Relaxed structures from a DFT study of Y on Al's site in ScAl7N8 (Cm)

They can include metastable forms and reference structures, such as a clean host or a free molecule. Learned potentials proposed many of the starting structures, and made any amorphous part.

A periodic cell (Al27N32Sc4Y, charge +1, net moment 1 μB), relaxed in DD-RSH-CAM:
64
Lattice="-5.0116 6.3218 5.4805 5.0116 6.3218 -5.4805 -5.0257 6.3218 -5.484" pbc="T T T"
Al 0.108 11.036 -8.223
N -0.635 9.516 -7.405
Y -2.534 12.576 -7.367
Al -2.493 9.345 -7.287
N -0.324 12.647 -7.291
N -2.97 6.335 -5.493
Al 0.022 6.334 -5.455
N -3.035 9.506 -5.471
Sc -0.006 9.509 -5.47
N 2.054 9.526 -5.506
Al -4.982 15.809 -5.452
N -3.036 15.801 -5.474
N 1.987 6.329 -5.439
Al -4.993 9.495 -5.446
N -3.064 12.652 -5.284
Al -2.463 7.89 -4.553
Al 2.556 7.986 -4.578
N -0.6 7.826 -4.524
N -5.597 8.002 -4.49
N -5.609 10.955 -4.469
Al -2.475 11.087 -4.467
N -0.584 11.172 -4.484
Al -2.483 14.224 -4.479
N -5.616 14.358 -4.466
N -5.6 17.311 -4.482
N 1.78 4.399 -2.941
Al -0.156 4.715 -2.767
Al -0.011 7.952 -2.767
N 1.864 8.089 -2.839
N -3.008 4.724 -2.749
Al -4.928 7.947 -2.744
N -3.028 7.931 -2.747
Al -4.988 11.044 -2.719
N -3.086 11.044 -2.678
Al 0.024 11.104 -2.72
Al -4.987 14.259 -2.721
N -3.09 14.26 -2.683
N -0.532 6.33 -1.941
Al -7.535 9.544 -1.864
N -5.647 9.477 -1.934
N -0.644 12.651 -1.917
N -0.541 3.141 -1.812
Al -2.443 3.16 -1.815
Al -2.503 6.336 -1.848
Al -2.43 9.483 -1.836
N -0.536 9.511 -1.807
Al -7.449 12.634 -1.825
N -5.537 12.656 -1.823
Al -2.521 12.655 -1.836
Sc -0.004 0.019 0.002
N -2.952 6.331 0.029
N -2.97 9.444 -0.035
Sc -5.04 9.469 -0.01
Al -4.911 6.328 0.057
Sc -0.09 6.334 0.069
Al -2.429 11.001 0.791
Al -7.491 11.084 0.902
N -5.622 11.154 0.942
Al -2.453 4.726 0.962
N -5.6 7.808 0.991
Al -2.455 7.929 0.957
N -3.081 4.797 2.757
Al -5.002 7.869 2.752
N -3.09 7.854 2.754

A periodic cell (Al27N32Sc4Y, charge -4), relaxed in DD-RSH-CAM:
64
Lattice="-5.0116 6.3218 5.4805 5.0116 6.3218 -5.4805 -5.0257 6.3218 -5.484" pbc="T T T"
Al 0.005 11.005 -8.275
Al -2.513 9.45 -7.353
N -0.629 9.479 -7.398
N -0.353 12.645 -7.328
Y -2.704 12.645 -7.231
N 2.025 9.558 -5.552
Al -4.891 9.726 -5.585
Al -4.891 15.562 -5.585
N -2.958 6.323 -5.462
N 2.033 6.323 -5.482
Sc -0.038 9.464 -5.452
Al 0.067 6.323 -5.368
N -2.91 9.456 -5.446
N -2.91 15.833 -5.446
N -2.928 12.645 -5.073
Al 2.619 8.02 -4.656
N -5.54 8.059 -4.589
N -5.54 17.231 -4.589
N -0.557 7.805 -4.455
Al -2.421 7.868 -4.515
N -0.545 11.154 -4.488
N -5.679 10.987 -4.413
Al -2.456 11.055 -4.448
Al -2.456 14.235 -4.448
N -5.679 14.303 -4.413
N 1.938 4.483 -2.984
N 1.938 8.163 -2.984
N -3.127 4.697 -2.769
N -3.127 7.949 -2.769
Al -5.006 7.962 -2.795
N -3.121 11.026 -2.664
Al -5.012 11.062 -2.728
Al 0.02 11.106 -2.732
Al -5.012 14.227 -2.728
N -3.121 14.263 -2.664
Al 0.059 4.72 -2.557
Al 0.059 7.926 -2.557
N -0.846 6.323 -2.055
N -0.612 3.054 -1.88
Al -2.652 6.323 -1.872
Al -7.525 9.517 -1.872
N -5.64 9.489 -1.917
N -0.612 9.592 -1.881
Al -2.53 12.645 -1.864
N -0.651 12.645 -1.941
Al -2.47 3.18 -1.849
Al -2.47 9.465 -1.85
Al -7.44 12.645 -1.788
N -5.534 12.645 -1.757
Sc -0.045 6.323 -0.154
N -2.987 9.41 -0.071
Al -4.976 6.323 0.024
N -3.049 6.323 0.04
Sc -5.05 9.503 0.028
Sc -0.005 12.645 -0.011
Al -2.393 10.947 0.825
Al -2.479 4.739 0.964
N -5.557 7.813 0.993
Al -2.479 7.907 0.964
Al -7.433 11.099 0.965
N -5.569 11.162 1.026
Al -4.991 7.862 2.749
N -3.091 4.81 2.797
N -3.091 7.836 2.797

A periodic cell (Al27N32Sc4Y, charge -3, net moment 1 μB), relaxed in DD-RSH-CAM:
64
Lattice="-5.0116 6.3218 5.4805 5.0116 6.3218 -5.4805 -5.0257 6.3218 -5.484" pbc="T T T"
Al 0.043 11.028 -8.256
Al -2.514 9.432 -7.358
N -0.627 9.487 -7.411
Y -2.622 12.645 -7.361
N -0.278 12.645 -7.272
N -3.014 6.324 -5.474
N -2.966 9.499 -5.481
Sc 0.008 9.477 -5.47
N 2.067 9.52 -5.52
Al -4.926 9.619 -5.516
Al -4.926 15.672 -5.516
N -2.966 15.792 -5.481
Al 0.027 6.324 -5.442
Sc 4.91 6.324 -5.41
N -2.918 12.645 -5.136
Al -2.48 7.886 -4.558
Al 2.626 7.931 -4.579
N -5.515 8.12 -4.558
N -5.515 17.171 -4.558
N -0.614 7.814 -4.523
N -5.624 11 -4.463
Al -2.434 11.067 -4.464
N -0.532 11.144 -4.468
Al -2.434 14.224 -4.464
N -5.624 14.291 -4.463
N 1.837 4.457 -2.936
N 1.837 8.19 -2.936
N -3.075 4.696 -2.761
Al -4.968 7.941 -2.775
N -3.075 7.951 -2.761
Al -0.014 4.719 -2.709
Al -0.014 7.928 -2.709
N -3.097 11.02 -2.684
Al -4.997 11.054 -2.743
Al 0.037 11.096 -2.707
Al -4.997 14.237 -2.743
N -3.097 14.27 -2.684
N -0.74 6.324 -2.049
Al -2.599 6.324 -1.864
Al -7.525 9.537 -1.877
N -5.638 9.482 -1.93
Al -2.531 12.645 -1.874
N -0.643 12.645 -1.915
N -0.568 3.114 -1.844
Al -2.445 3.17 -1.825
Al -2.445 9.478 -1.825
N -0.568 9.533 -1.844
Al -7.464 12.645 -1.798
N -5.555 12.645 -1.807
Sc 0.027 6.324 -0.096
N -3.051 12.645 -0.056
N -3.002 6.324 0.044
N -2.945 9.449 -0.04
Sc -5.004 9.492 0.011
Al -4.939 6.324 0.056
Al -2.386 11.038 0.902
Al -7.492 11.083 0.922
Al -2.446 4.733 0.953
N -5.544 7.825 1.013
Al -2.446 7.914 0.953
N -5.625 11.155 0.957
N -3.073 4.809 2.776
N -3.073 7.838 2.776
Al -4.974 7.873 2.773
